Relaxed point defects in SrAl2O4 (P63)

Each is one defect in a periodic cell, named by the atoms that it adds and removes. Nearby atoms may have rearranged, and its site needn't be the most stable one. Unless it was free, the lattice is the bulk crystal's, which may come from another functional.

One interstitial Fe atom (Al36FeO72Sr18, charge +4, atomic moments summing to 2 μB), relaxed in r2SCAN:
127
Lattice="8.9048 0 -8.4006 -4.4524 7.7118 -8.4006 4.4524 7.7118 8.4006" pbc="T T T"
Sr 4.281 7.697 -12.535
Al 7.28 7.413 -11.091
Al 2.864 5.231 -10.877
Al 7.522 2.475 -10.824
Al 3.173 10.251 -10.81
Al 7.368 13.063 -10.769
O 6.167 8.684 -10.745
O 6.065 3.438 -10.604
O 4.472 5.899 -10.571
O -0.006 8.388 -10.649
O 7.331 11.316 -10.566
O 2.929 8.525 -10.503
O 7.3 6.059 -9.992
Al 6.097 10.258 -9.951
Al 5.851 5.04 -9.908
O 1.611 5.994 -9.899
Al 1.465 7.738 -9.936
O 4.477 10.919 -9.849
Sr 4.744 7.787 -8.587
O 1.338 8.326 -8.257
O 6.49 9.777 -8.316
O 5.42 4.787 -8.226
Sr 4.415 12.88 -8.203
Sr 8.896 4.956 -8.139
Sr 8.839 10.385 -7.953
O -2.531 6.776 -6.946
Al 5.966 10.156 -6.686
O 8.9 1.88 -6.624
O 8.918 7.028 -6.647
Al 1.474 8.003 -6.637
O 4.338 9.447 -6.643
O 7.436 14.518 -6.574
Al 5.77 5.129 -6.546
O 5.993 6.88 -6.503
O 6.036 11.889 -6.393
O 2.75 11.89 -6.342
O 1.503 4.247 -6.093
O 7.247 4.275 -6.113
O 8.94 12.204 -5.975
Al 7.474 7.591 -5.865
O 2.748 7.058 -5.828
O -1.63 9.303 -5.821
Al 7.34 12.943 -5.822
Al 7.613 2.608 -5.677
O 0.226 7.156 -5.682
Al -1.572 7.568 -5.742
O 7.214 9.337 -5.749
Al 3.164 10.334 -5.716
O 6.234 1.537 -5.572
O 4.367 4.71 -5.533
Al 2.746 5.274 -5.501
O 1.663 9.279 -5.378
O -2.085 6.818 -4.255
Fe 1.548 7.597 -4.299
Sr 4.89 7.777 -4.288
O 7.434 7.088 -4.183
O 3.949 10.457 -4.174
Sr 4.443 12.969 -4.232
Sr 4.511 2.509 -4.12
Sr -0.338 4.861 -4.061
Sr 8.97 5.085 -4.09
Sr 8.916 10.289 -4.104
Sr -0.266 10.585 -4.134
O 6.971 13.369 -4.149
O 8.257 2.661 -4.041
O 2.03 5.841 -3.883
O 0.185 7.84 -2.934
O 2.615 8.374 -2.884
Al 3.061 10.195 -2.702
O 1.621 11.156 -2.615
O 4.534 5.911 -2.48
Al 7.487 7.549 -2.491
Al 2.909 15.255 -2.478
O 2.839 3.547 -2.42
Al 2.914 5.289 -2.351
O 7.212 11.188 -2.373
O 6.102 3.424 -2.262
O 6.063 8.526 -2.165
O 8.945 8.473 -2.211
O 1.575 0.909 -2.073
O 0.096 13.631 -2.069
O 11.882 8.501 -2.026
O -0.015 3.358 -1.763
O 2.977 13.634 -1.796
Al 5.894 5.085 -1.696
O 7.383 6 -1.687
Al 1.506 12.66 -1.682
Al 1.557 2.601 -1.625
Al 1.457 7.692 -1.635
Al 5.975 10.187 -1.618
O 10.52 6.07 -1.457
O 4.247 10.538 -1.487
Al 10.384 7.809 -1.446
O 1.847 6.058 -1.218
Sr 4.417 2.639 -0.371
O 1.458 8.57 -0.181
Sr 8.835 10.282 -0.179
Sr 0.033 0.033 -0.023
O 5.324 4.886 -0.047
Sr 4.565 7.723 0.034
O 1.437 12.201 -0.002
Sr 4.311 12.504 0.038
O 2.025 2.676 0.055
O 6.423 10.302 0.062
O 10.27 8.392 0.186
Al 1.503 7.896 1.482
Al 5.779 5.125 1.631
Al 1.519 12.782 1.649
Al 1.611 2.569 1.749
O 6.161 6.84 1.665
O 2.886 6.876 1.747
Al 10.458 7.84 1.817
O 4.46 9.52 1.821
Al 6.051 10.267 1.756
O 9.003 6.931 2.232
O 1.54 4.241 2.31
O 2.938 11.952 2.266
O 1.52 9.413 2.371
O 7.369 9.382 2.491
O 4.412 4.595 2.574
Al 2.844 5.376 2.643
Al 7.419 7.628 2.584
Al 3.059 10.222 2.588
O 7.1 7.161 4.235
O 2.591 5.766 4.347
O 3.468 10.158 4.279
Sr 4.483 7.693 4.365

One interstitial Fe atom (Al36FeO72Sr18, charge -2), loosely relaxed in r2SCAN:
127
Lattice="8.9048 0 -8.4006 -4.4524 7.7118 -8.4006 4.4524 7.7118 8.4006" pbc="T T T"
Fe 4.996 7.843 -14.647
Sr 4.648 7.679 -12.098
Al 7.441 2.662 -11.075
Al -1.579 7.595 -10.912
O 7.178 11.267 -10.883
Al 3.11 10.246 -10.794
O 5.918 3.461 -10.656
Al 2.919 5.27 -10.673
Al 7.476 7.784 -10.639
O -0.07 8.467 -10.628
O 2.892 8.554 -10.413
O 7.28 6.066 -10.332
O 6.021 8.649 -10.145
O 4.424 5.891 -10.045
O 1.494 6.073 -10.01
Al 5.954 5.04 -9.872
Al 1.392 7.83 -9.887
Al 6.07 10.387 -9.854
O 4.423 11.018 -9.929
Sr 4.343 7.798 -8.279
O 6.04 4.548 -8.208
Sr -0.103 5.137 -8.228
O 1.328 8.365 -8.239
O 6.571 10.649 -8.208
Sr 4.517 12.832 -8.203
Sr 8.94 4.665 -8.082
O 8.658 1.934 -6.905
O 2.801 6.72 -6.657
O 8.92 6.937 -6.733
O 2.724 11.807 -6.694
O 1.573 4.075 -6.614
Al 1.378 7.804 -6.591
Al 5.886 5.033 -6.541
O 5.972 6.793 -6.451
Al 6.114 10.338 -6.549
O 7.434 14.486 -6.544
O 4.53 9.564 -6.437
O -0.087 6.876 -6.262
O -1.014 9.521 -6.28
O 4.359 4.436 -5.905
Al 2.747 5.154 -5.889
Al 7.484 7.512 -5.876
O 7.344 9.271 -5.905
O 8.8 11.944 -5.92
O 5.964 11.965 -5.879
O 7.288 4.247 -5.847
Al 3.104 10.374 -5.77
O 6.062 1.594 -5.726
Al 7.567 2.5 -5.668
Al -1.601 7.853 -5.739
O 1.893 9.123 -5.556
Al 7.405 12.969 -5.645
O -2.698 6.302 -5.467
O 2.262 5.596 -4.256
Sr 4.219 7.714 -4.336
Sr -0.316 5.473 -4.162
O 7.652 7.014 -4.206
Sr 4.441 2.592 -4.122
Sr 8.964 4.902 -4.095
Sr 0.048 10.145 -4.092
Sr 8.875 10.177 -4.096
O 3.446 10.844 -4.118
O 8.178 2.477 -4.026
O -1.176 7.923 -3.956
O 7.287 13.429 -3.959
Sr 4.634 12.96 -3.936
Al 2.784 5.276 -2.61
Al 11.767 5.299 -2.567
Al 7.356 7.549 -2.572
O 5.973 8.65 -2.593
O 4.447 5.878 -2.526
O 2.771 8.629 -2.491
O 11.674 8.629 -2.532
Al 3.048 10.368 -2.474
O 2.801 3.527 -2.43
O 0.041 13.635 -2.426
O 1.482 0.929 -2.296
O 6.078 3.464 -2.243
O 8.785 8.477 -2.109
O 7.28 11.237 -2.103
O 1.567 11.174 -1.981
O -0.1 3.292 -1.799
Al 1.5 2.592 -1.71
Al 5.751 5.089 -1.644
O 1.662 6.122 -1.553
O 7.18 6.11 -1.577
O 10.57 6.116 -1.561
Al 10.356 7.861 -1.645
O -0.037 8.566 -1.581
Al 5.999 10.122 -1.63
O 4.447 10.926 -1.571
O 2.828 13.786 -1.634
Al 1.56 7.875 -1.455
Al 1.341 12.853 -1.548
Sr 4.291 2.594 -0.079
Sr 8.896 10.274 -0.106
O 1.873 2.672 -0.018
O 5.106 4.963 -0.006
Sr 4.464 7.619 0.009
O 10.528 8.411 0.017
O 6.399 9.582 -0.008
O 2.018 8.474 0.121
O 0.728 12.95 0.082
Sr 0.226 10.358 0.233
O 2.572 11.626 1.504
Al 5.728 5.081 1.644
Al 1.598 7.704 1.643
Al 6.012 10.039 1.648
Al 1.651 2.191 1.718
Al 10.505 7.865 1.687
O 2.922 6.565 1.758
O 6.069 6.796 1.832
Al 1.264 12.823 1.764
O 9.008 6.969 1.972
O 4.431 9.359 1.998
O 1.544 3.945 2.347
Al 2.991 10.247 2.495
Al 7.464 7.549 2.577
O 7.306 9.3 2.573
Al 2.843 5.073 2.677
O 1.645 9.11 2.705
O 4.512 4.526 2.779
Sr 4.386 7.555 4.026
O 3.323 10.848 4.089
O 2.398 5.787 4.226
O 7.352 7.032 4.238
Sr 4.295 7.724 8.046

One interstitial Fe atom (Al36FeO72Sr18, charge -1, atomic moments summing to 1.2 μB), loosely relaxed in r2SCAN:
127
Lattice="8.9048 0 -8.4006 -4.4524 7.7118 -8.4006 4.4524 7.7118 8.4006" pbc="T T T"
Sr 4.414 7.706 -12.677
Al 7.431 7.576 -10.99
Al 3.197 10.281 -11.013
Al 7.545 2.58 -10.85
Al 2.85 5.317 -10.908
O 2.845 8.573 -10.899
Al -1.532 7.592 -10.825
O 6.027 8.616 -10.85
Al 7.322 12.984 -10.845
O 4.476 5.955 -10.665
O 6.029 3.448 -10.595
O -0.081 8.54 -10.499
O 7.332 11.244 -10.549
O 1.503 6.151 -10.162
O 7.337 6.038 -10.147
Al 5.86 5.103 -10.01
Al 1.49 7.907 -10.015
Al 6.057 10.154 -9.999
O 4.465 10.887 -9.953
Sr 4.447 2.682 -8.505
Sr 4.363 7.691 -8.432
O 1.897 8.476 -8.389
O 6.527 9.753 -8.353
O 5.542 4.883 -8.312
Sr 0.168 5.121 -8.229
Sr 8.788 5.121 -8.205
Sr 4.4 12.731 -8.181
Sr 0.019 9.98 -7.924
O 2.571 6.122 -7.395
O -0.199 7.36 -7.089
Al 1.582 7.571 -6.857
O 8.794 1.862 -6.772
Al 6.02 10.116 -6.714
Al 5.734 5.141 -6.594
O 4.384 9.517 -6.637
O 7.377 14.48 -6.594
O -2.974 6.844 -6.429
O 5.957 6.874 -6.432
O 6.05 11.856 -6.435
O 8.907 6.998 -6.309
O 7.223 4.281 -6.181
O 2.846 11.92 -6.095
Al -1.476 7.622 -5.92
Al 7.555 2.599 -5.777
O 1.469 4.119 -5.793
O 4.33 4.541 -5.751
Al 2.739 5.37 -5.791
O -1.732 9.381 -5.806
O 8.906 12.107 -5.818
Al 7.338 12.894 -5.849
Al 7.372 7.596 -5.7
O 1.548 9.294 -5.73
O 7.178 9.331 -5.654
Al 3.087 10.205 -5.698
O 6.145 1.569 -5.637
Fe 1.992 7.664 -4.648
Sr 8.84 5.11 -4.272
O -1.276 7.091 -4.26
O 8.365 2.679 -4.22
Sr 4.478 12.814 -4.22
O 6.948 13.277 -4.196
Sr 4.401 2.606 -4.073
Sr 8.878 10.302 -4.059
O 3.771 10.368 -4.081
O 2.67 5.978 -4.041
O 7.281 7.074 -4.018
Sr 4.714 7.782 -3.994
Sr -0.084 10.262 -4.032
Sr 0.164 5.058 -3.885
O 6.243 3.622 -2.574
O 2.683 3.649 -2.501
Al 3.141 10.275 -2.45
Al 2.935 5.372 -2.395
O 0.054 13.631 -2.393
O 1.517 0.949 -2.269
Al 7.415 7.567 -2.333
O 2.937 8.55 -2.184
O 8.909 8.457 -2.154
O 11.824 8.56 -2.232
O 1.637 11.171 -2.222
O 7.309 11.284 -2.208
O -0.059 8.499 -2.082
O 4.527 5.937 -1.972
O 6.065 8.647 -1.992
Al 1.596 2.585 -1.623
O -0.026 3.307 -1.571
Al 1.398 12.815 -1.609
Al 5.936 4.985 -1.514
O 1.595 6.083 -1.493
Al 1.474 7.841 -1.521
Al 10.409 7.838 -1.489
Al 6.045 10.319 -1.459
O 4.433 10.978 -1.516
O 2.82 13.813 -1.505
O 7.328 6.076 -1.438
O 10.607 6.096 -1.418
Sr 0.004 10.319 -0.118
O 2.1 2.421 0.028
O 0.771 12.663 0.025
Sr -0.007 15.363 -0.043
O 5.636 4.439 0.113
Sr 4.411 7.761 0.055
O 1.558 8.422 0.133
O 10.418 8.477 0.135
O 6.478 10.334 0.23
Al 1.509 2.536 1.665
Al 1.328 12.827 1.683
Al 5.823 4.991 1.763
O 6.038 6.74 1.824
Al 10.436 7.844 1.76
Al 1.515 7.862 1.782
O 2.905 6.79 1.9
O 4.433 9.462 1.93
Al 6.026 10.231 1.915
O 2.811 11.925 1.911
O 1.46 4.247 2.083
O 8.967 6.916 2.072
O 4.374 4.404 2.588
Al 7.405 7.504 2.639
Al 3.086 10.353 2.635
Al 2.816 5.217 2.653
O 7.264 9.243 2.652
O 1.653 9.322 2.733
Sr 4.456 7.762 4.235
O 2.367 5.582 4.309
O 7.303 7.002 4.316
O 3.588 10.52 4.3

One interstitial Fe atom (Al36FeO72Sr18, charge +1, atomic moments summing to 2.9 μB), loosely relaxed in r2SCAN:
127
Lattice="8.9048 0 -8.4006 -4.4524 7.7118 -8.4006 4.4524 7.7118 8.4006" pbc="T T T"
Sr 4.414 7.653 -12.383
O 0.056 8.227 -11.011
Al 7.294 7.581 -10.865
Al 2.922 5.255 -10.796
Al 3.122 10.224 -10.742
O 6.074 3.421 -10.589
O 7.402 11.179 -10.578
O 5.933 8.606 -10.477
O 4.515 5.905 -10.432
O 2.819 8.622 -10.11
O 7.379 6.041 -10.033
O 4.492 11.046 -9.992
Al 5.949 5.034 -9.914
O 1.648 6.01 -9.882
Al 1.323 7.729 -9.91
Al 6.062 10.258 -9.911
Sr 4.561 2.555 -8.478
Fe -1.411 7.681 -8.439
Sr 4.553 7.703 -8.339
O 0.658 8.027 -8.284
O 5.77 4.684 -8.217
Sr 0.186 4.982 -8.168
Sr 8.848 5.13 -8.189
O 6.539 10.06 -8.248
Sr 4.586 12.879 -8.227
Sr -0.102 10.444 -8.026
O -2.697 6.905 -6.792
O 2.785 6.78 -6.726
Al 1.367 7.811 -6.66
O 8.839 1.895 -6.637
Al 6.092 10.214 -6.578
Al 5.884 5.089 -6.527
O 6.045 6.842 -6.499
O 4.475 9.523 -6.495
O 7.417 14.575 -6.477
O 2.949 12.035 -6.37
O 8.954 6.941 -6.219
O 6.084 11.938 -6.176
O 1.522 4.207 -6.079
O 1.606 9.456 -6.099
O 6.039 1.724 -5.894
O 7.35 4.306 -5.929
O 4.411 4.521 -5.785
O 0.108 6.958 -5.808
O -1.6 9.348 -5.843
Al 3.091 10.359 -5.845
Al 7.553 2.577 -5.67
Al 2.848 5.309 -5.741
Al -1.519 7.589 -5.674
Al 7.412 7.575 -5.68
O 7.291 9.33 -5.665
O 8.998 12.312 -5.731
Al 7.396 13.011 -5.696
Sr 4.53 12.813 -4.26
Sr 4.455 2.618 -4.075
O 2.599 5.807 -4.081
O -1.997 7.058 -4.094
Sr 4.505 7.748 -4.06
Sr 8.983 10.329 -4.084
Sr 0.075 10.355 -4.079
O 3.45 10.475 -4.139
O 8.091 2.368 -4.015
O 7.148 7.057 -4.028
O 7.024 13.454 -4.04
Sr 8.692 5.07 -3.867
Sr 0.101 5.292 -3.947
O 1.609 1.046 -2.696
Al 11.751 5.165 -2.656
Al 2.883 15.263 -2.706
Al -1.305 2.613 -2.554
O 0.006 13.581 -2.631
O 6.175 3.563 -2.365
Al 2.944 5.325 -2.421
Al 7.357 7.609 -2.385
O -0.044 8.385 -2.352
O 11.816 8.581 -2.445
Al 3.097 10.325 -2.435
O 7.352 11.219 -2.294
O 4.541 6.009 -2.182
O 8.874 8.473 -2.21
O 2.883 8.597 -2.195
O 2.913 3.584 -2.149
O 5.976 8.63 -2.051
O 1.613 11.203 -2.089
O 10.536 6.069 -1.76
Al 1.63 2.471 -1.687
Al 10.42 7.818 -1.699
Al 1.279 12.877 -1.65
O 0.034 3.205 -1.568
Al 5.907 5.097 -1.567
O 1.6 6.07 -1.57
Al 1.438 7.815 -1.57
O 4.482 11.025 -1.63
O 7.376 6.077 -1.524
Al 6.073 10.295 -1.528
O 2.716 13.915 -1.533
O 1.996 1.778 -0.078
Sr 0.049 10.371 -0.104
Sr 4.392 7.717 -0.015
Sr 13.171 7.75 -0.046
O 10.543 8.276 -0.006
O 0.569 12.806 -0.04
O 5.428 4.815 0.07
O 1.406 8.325 0.101
O 6.543 10.292 0.153
O 1.908 4.08 1.453
Al 1.584 2.364 1.561
O 2.728 11.874 1.65
Al 1.314 12.901 1.551
Al 5.886 5.166 1.712
O 6.044 6.91 1.719
Al 10.46 7.884 1.706
Al 1.506 7.835 1.783
Al 6.069 10.228 1.834
O 2.925 6.792 1.936
O 4.451 9.526 1.873
O 8.991 6.988 2.025
Al 2.862 5.127 2.495
O 4.518 4.488 2.592
Al 7.425 7.548 2.582
Al 3.08 10.406 2.55
O 1.695 9.327 2.677
O 7.275 9.288 2.686
Sr 4.486 7.74 4.009
O 2.218 5.126 4.112
O 7.173 6.777 4.143
O 3.55 10.765 4.201

One interstitial Fe atom (Al36FeO72Sr18, charge +3, atomic moments summing to 4.8 μB), loosely relaxed in r2SCAN:
127
Lattice="8.9048 0 -8.4006 -4.4524 7.7118 -8.4006 4.4524 7.7118 8.4006" pbc="T T T"
Sr 4.305 7.721 -12.482
Al 7.243 7.431 -11.031
Al 2.857 5.255 -10.861
Al 7.514 2.51 -10.813
O -0.048 8.412 -10.787
Al 3.156 10.26 -10.773
O 6.055 8.654 -10.73
O 7.229 11.314 -10.669
O 6.039 3.442 -10.609
O 4.459 5.91 -10.531
O 2.873 8.541 -10.46
O 1.522 6.017 -10.005
Al 1.373 7.766 -9.971
Al 5.848 5.038 -9.896
O 7.281 6.068 -9.947
Al 6.058 10.234 -9.946
O 4.447 10.922 -9.794
Sr 4.639 7.683 -8.466
O 1.046 8.302 -8.315
O 6.558 9.803 -8.331
O 5.447 4.751 -8.22
Sr 4.429 12.902 -8.171
Sr 8.927 4.989 -8.146
Sr 8.873 10.367 -7.885
O -2.543 6.785 -6.91
O 2.853 6.725 -6.769
Al 1.523 7.828 -6.77
Al 6.038 10.138 -6.697
O 8.928 1.847 -6.576
Al 5.818 5.102 -6.55
O 4.445 9.411 -6.59
O 7.439 14.505 -6.598
O 6.052 6.849 -6.493
O 8.984 6.961 -6.479
O 2.783 11.842 -6.391
O 6.086 11.867 -6.383
O 1.532 4.163 -6.104
O 7.305 4.262 -6.12
O 8.964 12.191 -5.945
Al 2.816 5.29 -5.774
Al 7.497 7.571 -5.814
O -1.602 9.305 -5.816
O 7.315 9.329 -5.778
Al 7.365 12.945 -5.819
Al 7.636 2.596 -5.657
O 0.24 7.119 -5.718
Al -1.526 7.564 -5.737
Al 3.218 10.298 -5.744
O 6.245 1.543 -5.585
O 4.42 4.648 -5.569
O 1.846 9.117 -5.524
Sr 4.818 7.709 -4.295
O -2.026 6.827 -4.226
Fe 1.432 7.748 -4.183
O 3.915 10.483 -4.162
Sr 4.457 12.967 -4.15
Sr 4.507 2.558 -4.148
Sr -0.17 4.871 -4.117
Sr 8.98 5.099 -4.115
O 2.312 6.018 -4.141
O 7.384 7.063 -4.14
Sr -0.249 10.586 -4.112
O 7.013 13.355 -4.147
O 8.247 2.668 -4.007
Sr 8.896 10.317 -4.042
O 0.075 7.998 -2.787
O 2.594 8.506 -2.722
Al 3.074 10.266 -2.652
O 1.621 11.222 -2.597
O 2.784 3.602 -2.484
Al 2.91 5.351 -2.525
Al 7.432 7.572 -2.466
Al 2.86 15.287 -2.512
Al 11.779 5.351 -2.387
O 4.545 5.938 -2.443
O 6.095 3.453 -2.253
O 7.221 11.219 -2.291
O 8.9 8.493 -2.201
O 6 8.573 -2.235
O 1.535 0.953 -2.107
O 11.842 8.533 -2.011
O 0.037 13.641 -2.018
O -0.04 3.387 -1.722
Al 5.882 5.098 -1.656
O 2.918 13.715 -1.732
Al 1.543 2.645 -1.646
O 7.338 6.061 -1.594
Al 1.415 7.761 -1.567
Al 5.96 10.205 -1.598
Al 1.473 12.7 -1.642
O 10.461 6.078 -1.512
Al 10.344 7.817 -1.451
O 4.28 10.725 -1.487
O 1.742 6.067 -1.437
Sr 4.37 2.663 -0.392
Sr 8.823 10.274 -0.153
O 1.422 8.514 -0.056
Sr 0.047 0.043 -0.009
O 1.991 2.674 0.047
O 5.291 4.872 -0.021
Sr 4.62 7.695 0.027
O 1.421 12.208 0.028
O 6.419 10.097 0.079
Sr 4.307 12.65 0.076
O 10.209 8.342 0.2
Al 5.811 5.096 1.639
O 6.227 6.802 1.623
Al 1.535 7.867 1.592
O 2.923 6.834 1.727
Al 1.532 12.792 1.675
Al 1.628 2.554 1.758
Al 10.46 7.827 1.837
Al 6.048 10.187 1.778
O 4.457 9.441 1.882
O 1.579 4.225 2.321
O 9.033 6.906 2.318
O 2.957 11.95 2.276
O 7.378 9.332 2.534
O 1.555 9.391 2.474
O 4.459 4.591 2.622
Al 7.429 7.581 2.613
Al 3.091 10.229 2.628
Al 2.884 5.356 2.655
O 7.011 7.083 4.236
O 2.593 5.819 4.332
O 3.532 10.203 4.312
Sr 4.456 7.711 4.369
